Relaxed structures: I41/a SrWO4(001) on P-43m Cu3VSe4(100)

2 cells of SrWO4(001) on 2 of Cu3VSe4(100), with [110] along [011]; the film is strained by +2.6% and +2.6% in the plane and −2.7% along its normal. The learned potential PET-MAD placed the film on the substrate, for up to three pairs of terminations. DFT then relaxed up to 6 Å on each side of the interface, with the rest of the substrate held and the rest of the film rigid, and the same atoms of each slab alone.

The interface (24 Cu, 56 O, 32 Se, 14 Sr, 8 V and 14 W atoms), relaxed in r2SCAN+rVV10:
148
Lattice="5.5464 5.5464 0 -5.5464 5.5464 0 0 0 56" pbc="T T F"
Cu 2.764 2.769 7.161
Se 1.376 1.379 8.308
Se -1.466 4.08 8.254
Se 1.457 7.002 8.251
Se -1.387 9.703 8.309
Cu -0.022 2.81 9.645
Cu -2.738 5.523 9.642
Cu 2.727 5.563 9.643
Cu 0.015 8.27 9.643
V 2.77 8.315 9.617
V 2.768 2.768 9.703
Se 1.412 4.126 11.02
Se -1.422 6.956 11.019
Se 4.125 6.958 10.998
Se 1.412 9.669 10.997
Cu -2.773 2.773 12.426
Cu 2.773 2.773 12.426
Se 1.415 1.415 13.841
Se -1.415 4.131 13.841
Se 4.131 4.131 13.841
Se 1.415 6.962 13.841
V -2.773 2.773 15.199
Cu 0 2.773 15.199
V 2.773 2.773 15.199
Cu -2.773 5.546 15.199
Cu 2.773 5.546 15.199
Cu 0 8.32 15.199
Se -1.415 1.415 16.557
Se -4.131 4.131 16.557
Se 1.415 4.131 16.557
Se -1.415 6.962 16.557
Cu -2.773 2.773 17.972
Cu 2.773 2.773 17.972
Se 1.415 1.415 19.387
Se -1.415 4.131 19.387
Se 4.131 4.131 19.387
Se 1.415 6.962 19.387
V -2.773 2.773 20.745
Cu 0 2.773 20.745
V 2.773 2.773 20.745
Cu -2.773 5.546 20.745
Cu 2.773 5.546 20.745
Cu 0 8.32 20.745
Se -1.415 1.415 22.103
Se -4.131 4.131 22.103
Se 1.415 4.131 22.103
Se -1.415 6.962 22.103
Cu 2.773 2.774 23.506
Cu 2.747 8.294 23.512
Se 1.399 1.408 24.911
Se -1.415 4.122 24.916
Se 1.383 6.948 24.913
Se -1.408 9.68 24.908
V 2.767 2.772 26.245
Cu -0.014 2.713 26.302
Cu -2.826 5.537 26.278
Cu 2.762 5.545 26.258
Cu -0.007 8.318 26.287
V 2.753 8.305 26.284
Cu -0.933 4.618 27.634
Se 1.493 4.096 27.656
Se -1.474 7.03 27.658
Se 4.04 6.978 27.656
Se 1.445 9.616 27.658
O -0.953 4.407 29.644
O 0.844 1.146 29.718
O 0.807 6.694 29.746
O -0.927 9.936 29.709
Sr 2.735 2.759 30.565
Sr 2.698 8.291 30.587
W -0.058 5.532 30.731
W 5.502 5.539 30.714
O -4.307 4.622 31.617
O 1.241 4.624 31.599
O -1.351 6.425 31.62
O 4.209 6.445 31.618
O 1.227 1.936 32.5
O -1.3 3.615 32.455
O 1.204 7.457 32.501
O -1.325 9.126 32.503
W -0.054 2.766 33.442
Sr -2.838 5.531 33.486
Sr 2.729 5.532 33.482
W -0.055 8.304 33.467
O -0.853 1.515 34.441
O 0.734 4.023 34.44
O -0.853 7.049 34.46
O 0.739 9.565 34.457
O -2.003 4.007 35.375
O 3.544 4.007 35.375
O -3.657 7.064 35.375
O 1.89 7.064 35.375
W 2.717 2.761 36.364
Sr -0.057 5.534 36.364
Sr 5.489 5.534 36.364
W 2.717 8.308 36.364
O -1.587 1.931 37.353
O 1.47 3.586 37.35
O -1.587 7.477 37.353
O 1.47 9.133 37.35
O -1.588 4.704 38.256
O 3.959 4.704 38.256
O -4.077 6.358 38.257
O 1.469 6.358 38.257
Sr -0.058 2.761 39.245
W -2.83 5.534 39.245
W 2.716 5.534 39.245
Sr -0.058 8.307 39.245
O -3.657 4.291 40.235
O 1.889 4.291 40.235
O -2.004 6.78 40.233
O 3.542 6.78 40.233
O 0.771 1.234 41.136
O -0.883 4.291 41.136
O 0.77 6.78 41.136
O -0.883 9.838 41.136
Sr 2.716 2.761 42.124
W -0.056 5.535 42.125
W 5.49 5.535 42.125
Sr 2.716 8.307 42.124
O -4.36 4.704 43.114
O 1.187 4.704 43.114
O -1.303 6.36 43.111
O 4.243 6.36 43.111
O 1.214 1.966 44.047
O -1.328 3.552 44.045
O 1.214 7.512 44.047
O -1.328 9.098 44.045
W -0.058 2.76 45.022
Sr -2.831 5.533 45.034
Sr 2.715 5.533 45.034
W -0.057 8.306 45.022
O -0.875 1.488 45.982
O 0.761 4.032 45.984
O -0.875 7.034 45.982
O 0.761 9.578 45.984
O -1.942 4.067 46.942
O 3.604 4.067 46.942
O -3.715 6.995 46.95
O 1.832 6.995 46.95
W 2.72 2.758 47.846
W 2.72 8.305 47.846
Sr -0.056 5.532 47.87
Sr 5.491 5.532 47.87
O -1.645 1.893 48.832
O 1.548 3.629 48.835
O -1.645 7.439 48.832
O 1.548 9.175 48.835

The strained slab of I41/a SrWO4(001) alone (56 O, 14 Sr and 14 W atoms), relaxed in r2SCAN+rVV10:
84
Lattice="5.5464 5.5464 0 -5.5464 5.5464 0 0 0 33.6" pbc="T T F"
O 0.797 1.159 7.214
O -0.915 4.372 7.214
O 0.797 6.705 7.214
O -0.915 9.918 7.214
Sr 2.717 2.762 8.179
W -0.057 5.537 8.219
W 5.489 5.537 8.219
Sr 2.717 8.309 8.179
O -4.295 4.645 9.119
O 1.251 4.645 9.119
O -1.363 6.427 9.124
O 4.184 6.427 9.124
O 1.212 1.937 10.051
O -1.326 3.586 10.051
O 1.212 7.483 10.051
O -1.326 9.132 10.051
W -0.057 2.76 11.017
Sr -2.83 5.534 11.024
Sr 2.716 5.534 11.024
W -0.057 8.307 11.017
O -0.85 1.497 12.004
O 0.737 4.024 12.001
O -0.85 7.043 12.003
O 0.737 9.571 12.001
O -2.002 4.005 12.93
O 3.544 4.005 12.93
O -3.656 7.062 12.93
O 1.89 7.062 12.93
W 2.718 2.759 13.919
Sr -0.057 5.531 13.919
Sr 5.49 5.531 13.919
W 2.718 8.306 13.919
O -1.586 1.929 14.909
O 1.47 3.584 14.906
O -1.586 7.475 14.909
O 1.47 9.13 14.906
O -1.587 4.702 15.811
O 3.959 4.702 15.811
O -4.077 6.356 15.812
O 1.47 6.356 15.812
Sr -0.058 2.758 16.8
W -2.83 5.532 16.8
W 2.716 5.532 16.8
Sr -0.058 8.305 16.8
O -3.657 4.289 17.79
O 1.889 4.289 17.79
O -2.004 6.778 17.788
O 3.543 6.778 17.788
O 0.771 1.231 18.691
O -0.883 4.289 18.691
O 0.771 6.778 18.691
O -0.883 9.835 18.691
Sr 2.717 2.758 19.68
W -0.056 5.532 19.68
W 5.491 5.532 19.68
Sr 2.716 8.305 19.68
O -4.36 4.702 20.669
O 1.187 4.702 20.669
O -1.303 6.357 20.666
O 4.244 6.357 20.666
O 1.214 1.963 21.602
O -1.327 3.55 21.6
O 1.214 7.51 21.602
O -1.327 9.096 21.6
W -0.057 2.758 22.578
Sr -2.831 5.531 22.589
Sr 2.715 5.531 22.589
W -0.057 8.304 22.578
O -0.875 1.485 23.538
O 0.761 4.029 23.539
O -0.875 7.032 23.538
O 0.761 9.576 23.539
O -1.942 4.065 24.497
O 3.604 4.065 24.497
O -3.715 6.992 24.505
O 1.832 6.992 24.505
W 2.721 2.756 25.401
Sr -0.056 5.53 25.425
Sr 5.491 5.53 25.425
W 2.721 8.302 25.401
O -1.645 1.891 26.387
O 1.549 3.627 26.39
O -1.645 7.437 26.387
O 1.549 9.173 26.39
